Relaxed structures from a DFT study of NH adsorbed on Mo(111)

They can include metastable forms and reference structures, such as a clean host or a free molecule. Learned potentials proposed many of the starting structures, and made any amorphous part.

A slab (HMo84N), relaxed in rev-vdW-DF2 with the first 42 atoms held:
86
Lattice="11.7814 0 0 -5.8907 10.203 0 0 0 25" pbc="T T F"
Mo 9.257 0.486 6
Mo 1.683 1.943 6
Mo 5.891 3.401 6
Mo -1.683 4.859 6
Mo 2.525 6.316 6
Mo 6.732 7.774 6
Mo -0.841 9.231 6
Mo 6.732 0.972 6.909
Mo -0.841 2.429 6.909
Mo 3.366 3.887 6.909
Mo 7.574 5.344 6.909
Mo 0 6.802 6.909
Mo 4.208 8.26 6.909
Mo -3.366 9.717 6.909
Mo 0 0 7.818
Mo 4.208 1.458 7.818
Mo 8.415 2.915 7.818
Mo 0.842 4.373 7.818
Mo 5.049 5.83 7.818
Mo -2.525 7.288 7.818
Mo 1.683 8.745 7.818
Mo 9.257 0.486 8.727
Mo 1.683 1.943 8.727
Mo 5.891 3.401 8.727
Mo -1.683 4.859 8.727
Mo 2.525 6.316 8.727
Mo 6.732 7.774 8.727
Mo -0.841 9.231 8.727
Mo 6.732 0.972 9.636
Mo -0.841 2.429 9.636
Mo 3.366 3.887 9.636
Mo 7.574 5.344 9.636
Mo 0 6.802 9.636
Mo 4.208 8.26 9.636
Mo -3.366 9.717 9.636
Mo 0 0 10.545
Mo 4.208 1.458 10.545
Mo 8.415 2.915 10.545
Mo 0.842 4.373 10.545
Mo 5.049 5.83 10.545
Mo -2.525 7.288 10.545
Mo 1.683 8.745 10.545
Mo 9.265 0.481 11.463
Mo 1.68 1.939 11.466
Mo 5.894 3.406 11.455
Mo -1.689 4.864 11.47
Mo 2.522 6.315 11.46
Mo 6.733 7.774 11.479
Mo -0.851 9.227 11.461
Mo 6.734 0.962 12.385
Mo -0.843 2.421 12.401
Mo 3.357 3.881 12.384
Mo 7.571 5.349 12.405
Mo -0.009 6.797 12.404
Mo 4.211 8.25 12.405
Mo -3.366 9.715 12.412
Mo 4.222 1.475 13.27
Mo 8.418 2.905 13.281
Mo 0.824 4.374 13.289
Mo 5.037 5.822 13.292
Mo -2.549 7.296 13.305
Mo 1.672 8.742 13.278
Mo -5.881 10.186 13.3
Mo 9.254 0.481 14.289
Mo 1.654 1.949 14.286
Mo 5.889 3.393 14.263
Mo -1.685 4.856 14.303
Mo 2.495 6.308 14.279
Mo -0.835 9.208 14.276
Mo 6.688 7.732 14.425
Mo 6.735 0.957 15.005
Mo -0.861 2.418 15.035
Mo 3.348 3.887 15.001
Mo 7.563 5.263 15.019
Mo -0.02 6.789 15.041
Mo 4.126 8.234 15.021
Mo -3.244 9.865 15.071
Mo 0.831 4.371 15.745
Mo 5.003 5.781 15.742
Mo -2.606 7.284 15.732
Mo 5.888 10.127 15.73
Mo 4.26 1.512 15.754
Mo 8.408 2.896 15.752
Mo 1.67 8.752 15.751
N -4.359 8.583 16.272
H -4.571 8.334 17.247

A slab (HMo84N), relaxed in rev-vdW-DF2 with the first 42 atoms held:
86
Lattice="11.7814 0 0 -5.8907 10.203 0 0 0 25" pbc="T T F"
Mo 9.257 0.486 6
Mo 1.683 1.943 6
Mo 5.891 3.401 6
Mo -1.683 4.859 6
Mo 2.525 6.316 6
Mo 6.732 7.774 6
Mo -0.841 9.231 6
Mo 6.732 0.972 6.909
Mo -0.841 2.429 6.909
Mo 3.366 3.887 6.909
Mo 7.574 5.344 6.909
Mo 0 6.802 6.909
Mo 4.208 8.26 6.909
Mo -3.366 9.717 6.909
Mo 0 0 7.818
Mo 4.208 1.458 7.818
Mo 8.415 2.915 7.818
Mo 0.842 4.373 7.818
Mo 5.049 5.83 7.818
Mo -2.525 7.288 7.818
Mo 1.683 8.745 7.818
Mo 9.257 0.486 8.727
Mo 1.683 1.943 8.727
Mo 5.891 3.401 8.727
Mo -1.683 4.859 8.727
Mo 2.525 6.316 8.727
Mo 6.732 7.774 8.727
Mo -0.841 9.231 8.727
Mo 6.732 0.972 9.636
Mo -0.841 2.429 9.636
Mo 3.366 3.887 9.636
Mo 7.574 5.344 9.636
Mo 0 6.802 9.636
Mo 4.208 8.26 9.636
Mo -3.366 9.717 9.636
Mo 0 0 10.545
Mo 4.208 1.458 10.545
Mo 8.415 2.915 10.545
Mo 0.842 4.373 10.545
Mo 5.049 5.83 10.545
Mo -2.525 7.288 10.545
Mo 1.683 8.745 10.545
Mo 9.254 0.478 11.46
Mo 1.689 1.954 11.465
Mo 5.889 3.402 11.464
Mo -1.678 4.86 11.465
Mo 2.526 6.317 11.472
Mo 6.729 7.776 11.453
Mo -0.847 9.226 11.473
Mo 7.577 5.331 12.343
Mo 6.725 0.96 12.397
Mo -0.839 2.43 12.393
Mo 3.374 3.894 12.424
Mo -0.011 6.801 12.422
Mo 4.197 8.247 12.385
Mo -3.361 9.716 12.386
Mo -0.009 0.018 13.276
Mo 4.192 1.461 13.302
Mo 8.418 2.894 13.28
Mo 0.853 4.387 13.313
Mo 5.077 5.827 13.32
Mo -2.554 7.263 13.319
Mo 1.671 8.732 13.301
Mo 6.712 7.803 14.161
Mo 9.244 0.473 14.27
Mo 1.68 1.965 14.276
Mo 5.865 3.401 14.266
Mo -1.67 4.873 14.27
Mo 2.531 6.307 14.286
Mo -0.869 9.21 14.288
Mo 6.708 0.962 15.014
Mo -0.841 2.433 15.016
Mo 7.61 5.221 14.997
Mo 4.21 8.247 15.009
Mo -3.383 9.702 15.011
Mo 3.393 3.918 15.069
Mo -0.04 6.814 15.062
Mo 11.761 0.007 15.724
Mo 4.202 1.446 15.746
Mo 1.665 8.735 15.747
Mo 8.447 2.814 15.751
Mo 0.855 4.365 15.758
Mo 5.288 5.993 15.837
Mo -2.828 7.271 15.835
N 7.231 6.313 16.756
H 7.36 5.935 17.709

A slab (HMo84N), relaxed in rev-vdW-DF2 with the first 42 atoms held:
86
Lattice="11.7814 0 0 -5.8907 10.203 0 0 0 25" pbc="T T F"
Mo 9.257 0.486 6
Mo 1.683 1.943 6
Mo 5.891 3.401 6
Mo -1.683 4.859 6
Mo 2.525 6.316 6
Mo 6.732 7.774 6
Mo -0.841 9.231 6
Mo 6.732 0.972 6.909
Mo -0.841 2.429 6.909
Mo 3.366 3.887 6.909
Mo 7.574 5.344 6.909
Mo 0 6.802 6.909
Mo 4.208 8.26 6.909
Mo -3.366 9.717 6.909
Mo 0 0 7.818
Mo 4.208 1.458 7.818
Mo 8.415 2.915 7.818
Mo 0.842 4.373 7.818
Mo 5.049 5.83 7.818
Mo -2.525 7.288 7.818
Mo 1.683 8.745 7.818
Mo 9.257 0.486 8.727
Mo 1.683 1.943 8.727
Mo 5.891 3.401 8.727
Mo -1.683 4.859 8.727
Mo 2.525 6.316 8.727
Mo 6.732 7.774 8.727
Mo -0.841 9.231 8.727
Mo 6.732 0.972 9.636
Mo -0.841 2.429 9.636
Mo 3.366 3.887 9.636
Mo 7.574 5.344 9.636
Mo 0 6.802 9.636
Mo 4.208 8.26 9.636
Mo -3.366 9.717 9.636
Mo 0 0 10.545
Mo 4.208 1.458 10.545
Mo 8.415 2.915 10.545
Mo 0.842 4.373 10.545
Mo 5.049 5.83 10.545
Mo -2.525 7.288 10.545
Mo 1.683 8.745 10.545
Mo 9.255 0.489 11.464
Mo 1.687 1.945 11.465
Mo 5.892 3.401 11.466
Mo -1.681 4.858 11.468
Mo 2.524 6.319 11.468
Mo 6.731 7.773 11.466
Mo -0.843 9.233 11.466
Mo 6.724 0.983 12.36
Mo -0.842 2.429 12.391
Mo 3.368 3.88 12.4
Mo 7.568 5.338 12.401
Mo 0.006 6.802 12.4
Mo 4.2 8.254 12.397
Mo -3.367 9.714 12.391
Mo 4.226 1.46 13.305
Mo 8.393 2.904 13.306
Mo 0.837 4.374 13.292
Mo 5.042 5.836 13.298
Mo -2.529 7.279 13.293
Mo 1.669 8.772 13.301
Mo 5.892 10.197 13.289
Mo 9.238 0.48 14.216
Mo -0.836 9.235 14.223
Mo 1.683 1.942 14.28
Mo 5.883 3.396 14.3
Mo -1.696 4.855 14.275
Mo 2.516 6.319 14.275
Mo 6.723 7.776 14.278
Mo -0.853 2.41 15.008
Mo 3.358 3.881 15.028
Mo 7.566 5.339 15.031
Mo 0.007 6.809 15.026
Mo 4.185 8.262 15.028
Mo -3.355 9.704 15.013
Mo 6.721 0.984 15.134
Mo 0.004 0.007 15.736
Mo 0.833 4.362 15.74
Mo 5.04 5.825 15.745
Mo -2.542 7.281 15.741
Mo 4.136 1.453 15.768
Mo 8.456 2.953 15.766
Mo 1.669 8.776 15.846
N 7.017 0.176 16.934
H 6.947 0.436 17.923
